Relaxed structures: Pm-3m LaPb3(111) on F-43m BAs(111)B

1 cell of LaPb3(111) on 4 of BAs(111)B, with [1-10] along [10-1]; the film is strained by −2.9% and −2.9% in the plane and +2.6% along its normal. The learned potential PET-MAD placed the film on the substrate, for up to three pairs of terminations. DFT then relaxed up to 6 Å on each side of the interface, with the rest of the substrate held and the rest of the film rigid, and the same atoms of each slab alone.

The interface (32 As, 32 B, 5 La and 15 Pb atoms), relaxed in r2SCAN+rVV10:
84
Lattice="6.7606 0 0 -3.3803 5.8548 0 0 0 48" pbc="T T F"
B 1.694 1.057 6.863
B 0.07 3.866 6.862
B 3.316 3.871 6.864
As -0.113 1.885 7.005
As 3.495 1.893 7.003
As 1.692 5.016 7.004
As -1.687 4.883 7.064
B -0.004 1.949 9.153
B 3.39 1.949 9.153
B -1.687 4.881 9.21
B 1.693 4.89 9.152
As 1.693 2.931 9.845
As -0.001 0.005 9.859
As 3.387 0.005 9.859
As -1.688 2.926 9.859
B 0 0 11.916
B 3.38 0 11.916
B -1.69 2.927 11.916
B 1.69 2.927 11.916
As 1.69 0.976 12.606
As 5.07 0.976 12.606
As 0 3.903 12.606
As 3.38 3.903 12.606
B 1.69 0.976 14.676
B 5.07 0.976 14.676
B 0 3.903 14.676
B 3.38 3.903 14.676
As 0 1.952 15.366
As 3.38 1.952 15.366
As -1.69 4.879 15.366
As 1.69 4.879 15.366
B 0 1.952 17.436
B 3.38 1.952 17.436
B -1.69 4.879 17.436
B 1.69 4.879 17.436
As 0 0 18.126
As 3.38 0 18.126
As -1.69 2.927 18.126
As 1.69 2.927 18.126
B 0 0 20.196
B 3.38 0 20.196
B -1.69 2.927 20.196
B 1.69 2.927 20.196
As 1.69 0.976 20.886
As 5.07 0.976 20.886
As 0 3.903 20.886
As 3.38 3.903 20.886
B 1.688 0.976 22.951
B 5.068 0.975 22.951
B -0.001 3.902 22.952
B 3.378 3.902 22.951
As -0.004 1.949 23.639
As 3.378 1.951 23.638
As -1.693 4.879 23.634
As 1.689 4.881 23.638
B -0.016 1.942 25.706
B 3.386 1.945 25.706
B -1.693 4.878 25.688
B 1.689 4.893 25.705
As 3.386 0.005 26.434
As 6.751 0.002 26.443
As 1.682 2.929 26.357
As 5.066 2.916 26.435
B 1.667 2.939 28.362
La -1.662 4.861 28.771
Pb -0.037 1.915 29.631
Pb 3.408 1.934 29.617
Pb 1.703 4.927 29.63
Pb 1.686 0.926 32.33
Pb -0.02 3.914 32.341
Pb 3.42 3.928 32.331
La 5.06 0.981 32.464
Pb 3.336 0.021 35.339
Pb 6.717 0.021 35.339
La 1.646 2.948 35.339
Pb 5.026 2.948 35.339
La -1.742 4.892 38.112
Pb 0 1.995 38.256
Pb 3.28 1.998 38.26
Pb 1.637 4.84 38.252
La 5.014 0.982 40.895
Pb 1.633 0.992 41.213
Pb -0.055 3.916 41.209
Pb 3.336 3.916 41.209

The strained slab of Pm-3m LaPb3(111) alone (5 La and 15 Pb atoms), relaxed in r2SCAN+rVV10:
20
Lattice="6.7606 0 0 -3.3803 5.8548 0 0 0 25.6" pbc="T T F"
Pb -0.03 1.92 6.936
Pb 3.434 1.922 6.89
Pb 1.704 4.93 6.937
La -1.674 4.87 7.212
Pb 1.675 1.039 9.847
Pb 3.321 3.888 9.849
Pb 0.012 3.899 9.883
La 5.059 0.986 10.027
Pb -0.004 0.006 12.797
Pb 3.376 0.006 12.797
Pb -1.694 2.934 12.797
La 1.686 2.934 12.797
La -1.702 4.877 15.569
Pb 0.04 1.98 15.713
Pb 3.32 1.983 15.717
Pb 1.677 4.826 15.71
La 5.054 0.967 18.353
Pb 1.673 0.977 18.67
Pb -0.015 3.902 18.666
Pb 3.376 3.901 18.667

The interface (32 As, 32 B, 5 La and 15 Pb atoms), relaxed in r2SCAN+rVV10:
84
Lattice="6.7606 0 0 -3.3803 5.8548 0 0 0 50.4" pbc="T T F"
As -1.663 2.957 7.104
B -0.207 2.083 8.604
B 3.592 2.073 8.592
B -1.673 4.651 8.656
B 1.708 4.896 8.887
As 0.042 0.033 9.116
As 3.377 0.029 9.116
As 1.701 2.927 9.117
As 5.051 2.939 9.75
B 0.003 0.014 11.321
B 3.379 0.015 11.319
B 1.688 2.916 11.338
B 5.073 2.915 11.669
As 1.693 0.97 12.038
As 5.07 0.942 12.099
As 0.022 3.932 12.096
As 3.355 3.919 12.091
B 1.69 0.976 14.153
B 5.07 0.976 14.153
B 0 3.903 14.153
B 3.38 3.903 14.153
As 0 1.952 14.844
As 3.38 1.952 14.844
As -1.69 4.879 14.844
As 1.69 4.879 14.844
B 0 1.952 16.913
B 3.38 1.952 16.913
B -1.69 4.879 16.913
B 1.69 4.879 16.913
As 0 0 17.604
As 3.38 0 17.604
As -1.69 2.927 17.604
As 1.69 2.927 17.604
B 0 0 19.674
B 3.38 0 19.674
B -1.69 2.927 19.674
B 1.69 2.927 19.674
As 1.69 0.976 20.363
As 5.07 0.976 20.363
As 0 3.903 20.363
As 3.38 3.903 20.363
B 1.69 0.976 22.433
B 5.07 0.976 22.433
B 0 3.903 22.433
B 3.38 3.903 22.433
As 0 1.952 23.123
As 3.38 1.952 23.123
As -1.69 4.879 23.123
As 1.69 4.879 23.123
B 3.379 1.951 25.082
B -0.002 1.946 25.243
B -1.696 4.881 25.244
B 1.693 4.881 25.243
As 3.379 0.049 25.882
As 6.758 0 25.942
As 1.731 2.901 25.88
As 5.025 2.902 25.883
B 3.377 0.875 27.781
B 2.445 2.488 27.777
B 4.309 2.488 27.782
B 3.375 5.854 28.012
As 1.628 0.942 28.891
As 5.123 0.942 28.9
As 3.375 3.967 28.893
La 3.343 1.953 31.288
Pb -0.024 2.039 31.647
Pb -1.619 4.819 31.596
Pb 1.587 4.827 31.645
Pb 5.084 2.89 34.43
Pb 0.021 5.827 34.428
Pb 1.736 2.879 34.467
La -3.352 5.817 34.547
Pb 1.723 0.935 37.379
Pb 5.103 0.935 37.379
La 0.033 3.862 37.379
Pb 3.413 3.862 37.379
La 3.402 1.913 40.151
Pb 0.026 1.972 40.3
Pb -1.616 4.811 40.295
Pb 1.667 4.816 40.292
La 3.394 5.817 42.935
Pb 1.715 2.882 43.249
Pb 0.02 5.82 43.248
Pb -1.668 2.895 43.253
